Relaxed structures from a DFT study of Ti(CH3)CpCl2 adsorbed on Al-terminated Al3Ti(110)

They can include metastable forms and reference structures, such as a clean host or a free molecule. Learned potentials proposed many of the starting structures, and made any amorphous part.

A slab (Al66C6Cl2H8Ti19), relaxed in rev-vdW-DF2 with the first 48 atoms held:
101
Lattice="10.842 0 0 -2.7105 12.9145 0 0 0 27.5" pbc="T T F"
Al 1.355 2.152 6
Al 4.066 2.152 6
Al 6.776 2.152 6
Al 9.487 2.152 6
Al -1.355 6.457 6
Al 1.355 6.457 6
Al 4.066 6.457 6
Al 6.776 6.457 6
Al -1.355 10.762 6
Al 1.355 10.762 6
Al 4.066 10.762 6
Al 6.776 10.762 6
Al 0 0 7.355
Ti 2.711 0 7.355
Al 5.421 0 7.355
Ti 8.132 0 7.355
Ti 0 4.305 7.355
Al 2.71 4.305 7.355
Ti 5.421 4.305 7.355
Al 8.132 4.305 7.355
Al 0 8.61 7.355
Ti 2.711 8.61 7.355
Al 5.421 8.61 7.355
Ti 8.131 8.61 7.355
Al 1.355 2.152 8.71
Al 4.066 2.152 8.71
Al 6.776 2.152 8.71
Al 9.487 2.152 8.71
Al -1.355 6.457 8.71
Al 1.355 6.457 8.71
Al 4.066 6.457 8.71
Al 6.776 6.457 8.71
Al -1.355 10.762 8.71
Al 1.355 10.762 8.71
Al 4.066 10.762 8.71
Al 6.776 10.762 8.71
Ti 0 0 10.066
Al 2.711 0 10.066
Ti 5.421 0 10.066
Al 8.132 0 10.066
Al 0 4.305 10.066
Ti 2.71 4.305 10.066
Al 5.421 4.305 10.066
Ti 8.132 4.305 10.066
Ti 0 8.61 10.066
Al 2.711 8.61 10.066
Ti 5.421 8.61 10.066
Al 8.131 8.61 10.066
Al 9.482 2.149 11.371
Al 1.348 2.169 11.405
Al 4.062 2.169 11.409
Al 6.78 2.153 11.406
Al 4.071 6.443 11.396
Al 9.484 6.435 11.37
Al 1.347 6.465 11.437
Al 6.792 6.456 11.372
Al -1.348 10.766 11.407
Al 1.366 10.769 11.406
Al 4.073 10.762 11.414
Al 6.785 10.767 11.41
Ti 5.445 4.305 12.728
Ti 2.757 8.618 12.744
Ti 2.721 0.002 12.77
Al 8.118 4.272 12.846
Ti 8.144 8.63 12.767
Ti 5.417 12.9 12.774
Al 0.035 8.643 12.914
Al -2.698 12.878 12.947
Ti -0.003 4.302 12.968
Al 2.723 4.395 12.961
Al 5.447 8.631 12.991
Al 2.713 12.894 12.983
Al 9.436 2.044 13.978
Al 6.82 6.45 13.987
Al 9.462 6.558 13.972
Al 1.4 2.108 14.056
Al 4.07 2.188 14.057
Al 6.76 2.157 14.055
Al 4.152 6.477 14.123
Al 1.383 10.744 14.069
Al -1.333 10.777 14.074
Al 4.077 10.752 14.07
Al 6.789 10.756 14.072
Al 1.46 6.675 14.228
Cl -0.67 4.702 15.499
Ti 1.795 4.267 15.874
Cl 4.018 5.571 16.265
C 1.251 6.867 16.265
H 1.748 1.073 16.359
H 0.246 7.302 16.401
H 2.018 7.629 16.472
C 1.737 2.042 16.857
H -0.443 2.441 17.122
H 1.349 6.131 17.087
H 3.92 2.472 17.163
C 0.587 2.725 17.326
C 2.882 2.744 17.335
C 1.009 3.837 18.098
C 2.425 3.838 18.12
H 0.356 4.559 18.584
H 3.054 4.563 18.627

A slab (Al66C6Cl2H8Ti19, net moment 0.8 μB), relaxed in rev-vdW-DF2 with the first 48 atoms held:
101
Lattice="10.842 0 0 -2.7105 12.9145 0 0 0 27.5" pbc="T T F"
Al 1.355 2.152 6
Al 4.066 2.152 6
Al 6.776 2.152 6
Al 9.487 2.152 6
Al -1.355 6.457 6
Al 1.355 6.457 6
Al 4.066 6.457 6
Al 6.776 6.457 6
Al -1.355 10.762 6
Al 1.355 10.762 6
Al 4.066 10.762 6
Al 6.776 10.762 6
Al 0 0 7.355
Ti 2.711 0 7.355
Al 5.421 0 7.355
Ti 8.132 0 7.355
Ti 0 4.305 7.355
Al 2.71 4.305 7.355
Ti 5.421 4.305 7.355
Al 8.132 4.305 7.355
Al 0 8.61 7.355
Ti 2.711 8.61 7.355
Al 5.421 8.61 7.355
Ti 8.131 8.61 7.355
Al 1.355 2.152 8.71
Al 4.066 2.152 8.71
Al 6.776 2.152 8.71
Al 9.487 2.152 8.71
Al -1.355 6.457 8.71
Al 1.355 6.457 8.71
Al 4.066 6.457 8.71
Al 6.776 6.457 8.71
Al -1.355 10.762 8.71
Al 1.355 10.762 8.71
Al 4.066 10.762 8.71
Al 6.776 10.762 8.71
Ti 0 0 10.066
Al 2.711 0 10.066
Ti 5.421 0 10.066
Al 8.132 0 10.066
Al 0 4.305 10.066
Ti 2.71 4.305 10.066
Al 5.421 4.305 10.066
Ti 8.132 4.305 10.066
Ti 0 8.61 10.066
Al 2.711 8.61 10.066
Ti 5.421 8.61 10.066
Al 8.131 8.61 10.066
Al 6.773 6.461 11.346
Al 6.779 2.147 11.416
Al 1.36 2.16 11.413
Al 4.07 2.154 11.417
Al 9.49 2.15 11.415
Al 1.363 6.47 11.432
Al 9.482 6.451 11.392
Al -1.36 10.762 11.369
Al 1.347 10.757 11.391
Al 4.066 10.759 11.428
Al 6.777 10.764 11.387
Al 4.064 6.471 11.458
Ti 2.7 8.631 12.727
Ti 0.007 4.325 12.786
Ti 5.433 4.325 12.788
Ti 8.135 8.61 12.751
Ti -0.006 12.905 12.777
Ti 5.425 12.889 12.795
Al 8.146 4.261 12.949
Al -0.011 8.64 12.882
Al 5.42 8.614 12.888
Al -0.003 0.038 12.961
Al 2.725 4.371 13.033
Al 2.712 12.847 13.067
Al 6.837 6.437 13.947
Al -1.341 6.463 14.027
Al -1.392 10.78 14.001
Al 6.784 10.768 14.024
Al 6.775 2.14 14.073
Al 1.364 2.165 14.066
Al 4.068 2.16 14.067
Al 9.49 2.152 14.08
Al 1.362 6.541 14.113
Al 1.326 10.708 14.116
Al 4.072 10.626 14.24
Al 4.069 6.572 14.266
H 5.655 7.609 15.952
C 4.772 6.995 16.204
Ti 2.52 7.953 16.305
Cl 0.925 10.007 16.275
H 0.841 5.231 16.396
Cl 4.101 10.04 16.517
H 5.101 6.007 16.56
C 1.235 6.025 17.028
H -0.423 7.527 17.069
H 4.398 7.512 17.118
C 0.55 7.202 17.431
H 3.236 5.229 17.604
C 2.479 6.002 17.706
C 1.362 7.888 18.375
C 2.558 7.152 18.542
H 1.12 8.831 18.857
H 3.384 7.415 19.198

A slab (Al66C6Cl2H8Ti19), relaxed in rev-vdW-DF2 with the first 48 atoms held:
101
Lattice="10.842 0 0 -2.7105 12.9145 0 0 0 27.5" pbc="T T F"
Al 1.355 2.152 6
Al 4.066 2.152 6
Al 6.776 2.152 6
Al 9.487 2.152 6
Al -1.355 6.457 6
Al 1.355 6.457 6
Al 4.066 6.457 6
Al 6.776 6.457 6
Al -1.355 10.762 6
Al 1.355 10.762 6
Al 4.066 10.762 6
Al 6.776 10.762 6
Al 0 0 7.355
Ti 2.711 0 7.355
Al 5.421 0 7.355
Ti 8.132 0 7.355
Ti 0 4.305 7.355
Al 2.71 4.305 7.355
Ti 5.421 4.305 7.355
Al 8.132 4.305 7.355
Al 0 8.61 7.355
Ti 2.711 8.61 7.355
Al 5.421 8.61 7.355
Ti 8.131 8.61 7.355
Al 1.355 2.152 8.71
Al 4.066 2.152 8.71
Al 6.776 2.152 8.71
Al 9.487 2.152 8.71
Al -1.355 6.457 8.71
Al 1.355 6.457 8.71
Al 4.066 6.457 8.71
Al 6.776 6.457 8.71
Al -1.355 10.762 8.71
Al 1.355 10.762 8.71
Al 4.066 10.762 8.71
Al 6.776 10.762 8.71
Ti 0 0 10.066
Al 2.711 0 10.066
Ti 5.421 0 10.066
Al 8.132 0 10.066
Al 0 4.305 10.066
Ti 2.71 4.305 10.066
Al 5.421 4.305 10.066
Ti 8.132 4.305 10.066
Ti 0 8.61 10.066
Al 2.711 8.61 10.066
Ti 5.421 8.61 10.066
Al 8.131 8.61 10.066
Al 6.774 2.15 11.392
Al 1.35 2.15 11.365
Al 4.057 2.153 11.37
Al -1.351 6.447 11.411
Al 1.357 6.453 11.413
Al 4.07 6.465 11.411
Al 6.778 6.455 11.409
Al -1.361 10.765 11.359
Al 1.353 10.753 11.385
Al 4.071 10.773 11.408
Al 6.772 10.776 11.411
Al 9.48 2.144 11.458
Ti 8.105 0.016 12.838
Ti 0.007 4.267 12.789
Ti 5.407 4.296 12.753
Ti 2.716 8.623 12.789
Ti 8.14 8.616 12.793
Ti 0.005 12.905 12.751
Al 5.39 0.014 12.94
Al 2.706 4.333 12.95
Al -2.7 12.913 12.867
Al 8.137 4.215 12.996
Al 0.01 8.561 12.957
Al 5.428 8.636 13.03
Al 1.381 2.145 13.984
Al 4.024 2.161 13.995
Al -1.298 10.741 13.986
Al 1.359 10.748 14.008
Al 6.722 2.152 14.101
Al 1.356 6.443 14.074
Al 6.775 6.427 14.061
Al 9.483 6.422 14.069
Al 4.073 6.451 14.065
Al 4.083 10.824 14.057
Al 6.82 10.799 14.115
Al 9.514 1.949 14.348
Ti 5.311 12.898 16.007
H 3.333 10.248 16.212
Cl 7.521 11.674 16.214
C 9.762 1.805 16.411
Cl 6.795 2.336 16.352
H -0.025 1.53 16.561
H 9.611 2.863 16.684
H 2.347 12.732 16.679
C 3.835 11.051 16.754
C 3.268 12.318 17.085
H 9.219 1.26 17.225
H 5.694 10.041 17.452
C 5.025 10.894 17.504
C 4.095 12.903 18.081
C 5.191 12.04 18.316
H 6.635 0.942 18.57
H 6.021 12.226 18.994

A slab (Al66C6Cl2H8Ti19, net moment 0.4 μB), relaxed in rev-vdW-DF2 with the first 48 atoms held:
101
Lattice="10.842 0 0 -2.7105 12.9145 0 0 0 27.5" pbc="T T F"
Al 1.355 2.152 6
Al 4.066 2.152 6
Al 6.776 2.152 6
Al 9.487 2.152 6
Al -1.355 6.457 6
Al 1.355 6.457 6
Al 4.066 6.457 6
Al 6.776 6.457 6
Al -1.355 10.762 6
Al 1.355 10.762 6
Al 4.066 10.762 6
Al 6.776 10.762 6
Al 0 0 7.355
Ti 2.711 0 7.355
Al 5.421 0 7.355
Ti 8.132 0 7.355
Ti 0 4.305 7.355
Al 2.71 4.305 7.355
Ti 5.421 4.305 7.355
Al 8.132 4.305 7.355
Al 0 8.61 7.355
Ti 2.711 8.61 7.355
Al 5.421 8.61 7.355
Ti 8.131 8.61 7.355
Al 1.355 2.152 8.71
Al 4.066 2.152 8.71
Al 6.776 2.152 8.71
Al 9.487 2.152 8.71
Al -1.355 6.457 8.71
Al 1.355 6.457 8.71
Al 4.066 6.457 8.71
Al 6.776 6.457 8.71
Al -1.355 10.762 8.71
Al 1.355 10.762 8.71
Al 4.066 10.762 8.71
Al 6.776 10.762 8.71
Ti 0 0 10.066
Al 2.711 0 10.066
Ti 5.421 0 10.066
Al 8.132 0 10.066
Al 0 4.305 10.066
Ti 2.71 4.305 10.066
Al 5.421 4.305 10.066
Ti 8.132 4.305 10.066
Ti 0 8.61 10.066
Al 2.711 8.61 10.066
Ti 5.421 8.61 10.066
Al 8.131 8.61 10.066
Al 6.772 2.149 11.392
Al 9.486 2.146 11.414
Al 1.357 2.153 11.38
Al 4.065 2.153 11.408
Al 1.356 6.455 11.413
Al 4.068 6.464 11.41
Al 6.777 6.459 11.411
Al 9.484 6.451 11.414
Al -1.357 10.762 11.388
Al 1.351 10.763 11.375
Al 4.066 10.769 11.414
Al 6.771 10.771 11.423
Ti 2.708 0.001 12.766
Ti 8.129 0.002 12.78
Ti 0.004 4.291 12.788
Ti 5.422 4.304 12.781
Ti 2.7 8.621 12.777
Ti 8.127 8.62 12.78
Al 0.003 0.036 12.92
Al -0.011 8.585 12.949
Al 2.717 4.325 12.963
Al 8.137 4.281 13.01
Al 5.412 8.658 12.995
Al 2.706 12.884 12.954
Al 6.757 2.126 14.032
Al 1.382 2.166 14.016
Al -1.364 10.758 14.018
Al 1.309 10.752 14.006
Al 4.068 2.154 14.06
Al 1.353 6.459 14.069
Al 4.063 6.473 14.065
Al 6.772 6.467 14.062
Al 9.482 6.455 14.071
Al 6.782 10.827 14.086
Al 9.485 2.109 14.156
Al 4.047 10.775 14.158
Cl 9.741 1.518 16.422
Cl 3.807 10.962 16.451
H 7.313 9.505 16.592
H -1.955 11.705 16.799
Ti 5.898 12.262 16.815
H 6.734 1.027 17.053
C 7.19 10.322 17.302
C 8.033 11.459 17.429
C 7.24 0.548 17.92
C 6.18 10.421 18.295
H 5.368 9.716 18.445
H 6.483 0.012 18.507
H 7.713 1.33 18.53
C 7.543 12.249 18.502
H 10.664 0.285 18.831
C 6.394 11.611 19.034
H 5.789 11.97 19.86

A slab (Al66C6Cl2H8Ti19, net moment 0.2 μB), relaxed in rev-vdW-DF2 with the first 48 atoms held:
101
Lattice="10.842 0 0 -2.7105 12.9145 0 0 0 27.5" pbc="T T F"
Al 1.355 2.152 6
Al 4.066 2.152 6
Al 6.776 2.152 6
Al 9.487 2.152 6
Al -1.355 6.457 6
Al 1.355 6.457 6
Al 4.066 6.457 6
Al 6.776 6.457 6
Al -1.355 10.762 6
Al 1.355 10.762 6
Al 4.066 10.762 6
Al 6.776 10.762 6
Al 0 0 7.355
Ti 2.711 0 7.355
Al 5.421 0 7.355
Ti 8.132 0 7.355
Ti 0 4.305 7.355
Al 2.71 4.305 7.355
Ti 5.421 4.305 7.355
Al 8.132 4.305 7.355
Al 0 8.61 7.355
Ti 2.711 8.61 7.355
Al 5.421 8.61 7.355
Ti 8.131 8.61 7.355
Al 1.355 2.152 8.71
Al 4.066 2.152 8.71
Al 6.776 2.152 8.71
Al 9.487 2.152 8.71
Al -1.355 6.457 8.71
Al 1.355 6.457 8.71
Al 4.066 6.457 8.71
Al 6.776 6.457 8.71
Al -1.355 10.762 8.71
Al 1.355 10.762 8.71
Al 4.066 10.762 8.71
Al 6.776 10.762 8.71
Ti 0 0 10.066
Al 2.711 0 10.066
Ti 5.421 0 10.066
Al 8.132 0 10.066
Al 0 4.305 10.066
Ti 2.71 4.305 10.066
Al 5.421 4.305 10.066
Ti 8.132 4.305 10.066
Ti 0 8.61 10.066
Al 2.711 8.61 10.066
Ti 5.421 8.61 10.066
Al 8.131 8.61 10.066
Al 1.358 2.158 11.402
Al 4.068 2.151 11.386
Al 6.773 2.15 11.386
Al 9.484 2.157 11.408
Al -1.355 6.457 11.408
Al 1.355 6.458 11.409
Al 4.066 6.457 11.409
Al 6.776 6.456 11.408
Al -1.355 10.763 11.408
Al 1.353 10.76 11.411
Al 4.068 10.76 11.412
Al 6.776 10.764 11.408
Ti 2.71 0.009 12.783
Ti 8.13 0.007 12.779
Ti 0 4.303 12.768
Ti 5.421 4.301 12.773
Ti 2.71 8.604 12.787
Ti 8.131 8.604 12.782
Al 2.711 12.892 12.95
Al -0.001 0.028 13.025
Al 2.71 4.302 12.952
Al 8.133 4.297 12.964
Al 0 8.602 12.963
Al 5.42 8.606 12.961
Al 4.079 2.14 14.019
Al 6.763 2.14 14.018
Al 1.365 2.19 14.101
Al 9.478 2.179 14.119
Al -1.353 6.447 14.063
Al 1.352 6.445 14.065
Al 4.066 6.453 14.065
Al 6.776 6.454 14.063
Al -1.356 10.752 14.052
Al 1.35 10.761 14.066
Al 4.069 10.762 14.067
Al 6.774 10.755 14.052
Cl 9.113 2.482 16.732
Cl 1.785 2.798 16.683
H -1.058 12.475 16.716
H 7.101 12.246 16.756
C 7.732 12.503 17.606
C -1.699 12.625 17.585
Ti 0.121 1.857 17.945
C 1.434 0.138 18.872
C 7.278 12.855 18.905
H -0.063 4.124 19.078
H 2.458 0.361 19.163
H 6.24 12.9 19.225
C 0.033 3.147 19.587
C 0.281 0.28 19.689
H 10.001 2.991 20.236
H 0.945 3.151 20.203
H 0.269 0.596 20.728

A slab (Al66C6Cl2H8Ti19), relaxed in rev-vdW-DF2 with the first 48 atoms held:
101
Lattice="10.842 0 0 -2.7105 12.9145 0 0 0 27.5" pbc="T T F"
Al 1.355 2.152 6
Al 4.066 2.152 6
Al 6.776 2.152 6
Al 9.487 2.152 6
Al -1.355 6.457 6
Al 1.355 6.457 6
Al 4.066 6.457 6
Al 6.776 6.457 6
Al -1.355 10.762 6
Al 1.355 10.762 6
Al 4.066 10.762 6
Al 6.776 10.762 6
Al 0 0 7.355
Ti 2.711 0 7.355
Al 5.421 0 7.355
Ti 8.132 0 7.355
Ti 0 4.305 7.355
Al 2.71 4.305 7.355
Ti 5.421 4.305 7.355
Al 8.132 4.305 7.355
Al 0 8.61 7.355
Ti 2.711 8.61 7.355
Al 5.421 8.61 7.355
Ti 8.131 8.61 7.355
Al 1.355 2.152 8.71
Al 4.066 2.152 8.71
Al 6.776 2.152 8.71
Al 9.487 2.152 8.71
Al -1.355 6.457 8.71
Al 1.355 6.457 8.71
Al 4.066 6.457 8.71
Al 6.776 6.457 8.71
Al -1.355 10.762 8.71
Al 1.355 10.762 8.71
Al 4.066 10.762 8.71
Al 6.776 10.762 8.71
Ti 0 0 10.066
Al 2.711 0 10.066
Ti 5.421 0 10.066
Al 8.132 0 10.066
Al 0 4.305 10.066
Ti 2.71 4.305 10.066
Al 5.421 4.305 10.066
Ti 8.132 4.305 10.066
Ti 0 8.61 10.066
Al 2.711 8.61 10.066
Ti 5.421 8.61 10.066
Al 8.131 8.61 10.066
Al 1.354 2.151 11.372
Al 4.065 2.155 11.398
Al 6.783 2.157 11.4
Al 9.494 2.15 11.372
Al -1.349 6.459 11.39
Al 1.356 6.459 11.36
Al 4.065 6.455 11.42
Al 6.783 6.456 11.389
Al -1.356 10.761 11.406
Al 1.357 10.766 11.415
Al 4.063 10.759 11.418
Al 6.773 10.756 11.406
Ti 2.708 0.024 12.787
Ti 8.135 0.02 12.785
Ti 0.01 4.308 12.759
Ti 5.432 4.311 12.813
Ti 2.705 8.586 12.785
Ti 8.127 8.581 12.772
Al 2.709 4.296 12.892
Al 8.153 4.314 12.908
Al 8.131 12.888 12.949
Al 5.421 0.032 13.031
Al -0.01 8.633 12.962
Al 5.415 8.578 12.999
Al 1.323 2.146 14.003
Al 9.522 2.148 14.002
Al 1.331 6.459 13.968
Al 4.033 2.162 14.127
Al 6.813 2.159 14.121
Al -1.33 6.469 14.116
Al 6.814 6.479 14.137
Al -1.358 10.769 14.059
Al 1.358 10.765 14.072
Al 4.062 10.758 14.075
Al 6.771 10.764 14.055
Al 4.043 6.428 14.188
Ti 5.434 4.434 15.488
H 9.091 4.858 16.347
C 3.967 6.08 16.304
C 7.215 6.131 16.341
Cl 7.043 2.832 16.404
Cl 3.752 2.902 16.375
C 8.658 5.857 16.356
H 2.944 5.731 16.508
H 4 7.168 16.494
C 9.327 7.058 16.615
C 7.098 7.558 16.648
H -0.437 7.171 16.734
H 6.158 8.1 16.736
C 8.36 8.1 16.779
H 6.619 5.437 16.97
H 8.59 9.149 16.954
H 4.59 5.65 17.123
